Relaxed structures: Hg0.25Cd0.75Te/CdTe on Zn0.5625Cd0.4375Te(001)

Each layer is strained to the substrate's lattice, and an alloy is one quasirandom cell.

Bulk Hg0.25Cd0.75Te, strained in its (001) plane (12 Cd, 4 Hg and 16 Te atoms), relaxed in r2SCAN+rVV10:
32
Lattice="8.8813 0 0 0 8.8813 0 0 0 13.7398" pbc="T T T"
Hg 8.88 0 0.858
Cd 4.443 4.442 0.858
Cd 8.879 4.442 0.862
Cd 4.442 8.88 0.854
Te 2.225 0 2.573
Te 6.653 -0.001 2.581
Te 2.221 4.441 2.569
Te 6.661 4.44 2.577
Hg 2.22 2.22 4.297
Cd 6.662 2.221 4.291
Hg 2.221 6.661 4.296
Cd 6.662 6.659 4.291
Te 4.449 2.22 6.015
Te 8.874 2.221 6.015
Te 4.448 6.661 6.016
Te 8.875 6.661 6.015
Cd 0 0.001 7.729
Cd 4.441 0.001 7.729
Cd 0 4.44 7.729
Cd 4.441 4.44 7.729
Te 6.661 -0.001 9.446
Te 2.221 4.449 9.442
Te 6.661 4.441 9.447
Te 2.221 8.874 9.442
Hg 2.22 2.221 11.162
Cd 6.659 2.219 11.159
Cd 2.221 6.662 11.167
Cd 6.659 6.661 11.163
Te 4.447 2.22 12.885
Te 8.874 2.227 12.88
Te 4.441 6.661 12.881
Te 8.88 6.653 12.876

Bulk CdTe, strained in its (001) plane (CdTe), relaxed in r2SCAN+rVV10:
{"group": "I-4m2", "cell": {"a": 4.441, "c": 6.855}, "sites": [["Cd", "2d", 0, 0.5, 0.75], ["Te", "2b", 0, 0, 0.5]]}

A superlattice of the two layers (41 Cd, 7 Hg and 48 Te atoms), relaxed in r2SCAN:
96
Lattice="8.8813 0 0 0 8.8813 0 0 0 41.1761" pbc="T T T"
Cd 4.443 -0.001 0.856
Hg 8.88 0 0.86
Cd 4.443 4.441 0.861
Cd 8.879 4.441 0.867
Te 2.225 0 2.575
Te 6.653 0 2.582
Te 2.221 4.44 2.572
Te 6.66 4.44 2.578
Hg 2.221 2.22 4.299
Cd 6.663 2.221 4.291
Hg 2.221 6.661 4.299
Cd 6.663 6.659 4.291
Te 4.45 2.22 6.017
Te 8.874 2.221 6.017
Te 4.45 6.661 6.017
Te 8.875 6.661 6.017
Cd 0.001 0.001 7.731
Cd 4.441 0.001 7.73
Cd 0 4.44 7.731
Cd 4.441 4.44 7.73
Te 2.221 4.45 9.442
Te 6.661 4.441 9.447
Te 2.221 8.874 9.443
Te 6.661 8.88 9.446
Hg 2.219 2.221 11.162
Cd 6.658 2.219 11.157
Cd 2.221 6.663 11.168
Cd 6.658 6.661 11.162
Te 4.447 2.221 12.884
Te 8.873 2.227 12.879
Te 4.44 6.66 12.88
Te 8.879 6.653 12.875
Hg 8.88 0 14.596
Cd 4.443 4.442 14.598
Cd 8.879 4.442 14.602
Cd 4.442 8.88 14.593
Te 2.225 -0.001 16.311
Te 2.221 4.441 16.308
Te 6.661 4.44 16.314
Te 6.652 8.88 16.319
Hg 2.221 2.22 18.035
Cd 6.662 2.221 18.027
Hg 2.221 6.661 18.035
Cd 6.663 6.659 18.028
Te 4.449 2.22 19.752
Te 8.874 2.221 19.752
Te 4.449 6.66 19.753
Te 8.875 6.66 19.752
Cd 0.001 0 21.464
Cd 4.44 0 21.465
Cd 0.001 4.441 21.465
Cd 4.44 4.44 21.465
Te 2.221 0 23.179
Te 6.661 0 23.18
Te 2.22 4.441 23.179
Te 6.661 4.441 23.18
Cd 2.22 2.22 24.893
Cd 6.661 2.22 24.894
Cd 2.22 6.661 24.893
Cd 6.661 6.661 24.894
Te 0 2.22 26.608
Te 4.441 2.22 26.608
Te 0 6.661 26.608
Te 4.441 6.661 26.608
Cd 0 0 28.323
Cd 4.441 0 28.323
Cd 0 4.441 28.323
Cd 4.441 4.441 28.323
Te 2.22 0 30.036
Te 6.661 0 30.036
Te 2.22 4.441 30.036
Te 6.661 4.441 30.036
Cd 2.22 2.22 31.75
Cd 2.22 6.661 31.75
Cd 6.661 2.22 31.75
Cd 6.661 6.661 31.75
Te 0 2.22 33.464
Te 4.441 2.22 33.464
Te 0 6.661 33.464
Te 4.441 6.661 33.464
Cd 0 0 35.179
Cd 4.44 0 35.179
Cd 0 4.441 35.178
Cd 4.44 4.441 35.178
Te 2.22 0 36.893
Te 6.661 0 36.892
Te 2.22 4.441 36.892
Te 6.661 4.441 36.891
Cd 2.221 2.221 38.607
Cd 6.66 2.221 38.606
Cd 2.221 6.661 38.606
Cd 6.66 6.661 38.605
Te 4.441 2.221 40.322
Te 8.88 2.228 40.319
Te 4.441 6.66 40.321
Te 8.88 6.653 40.318
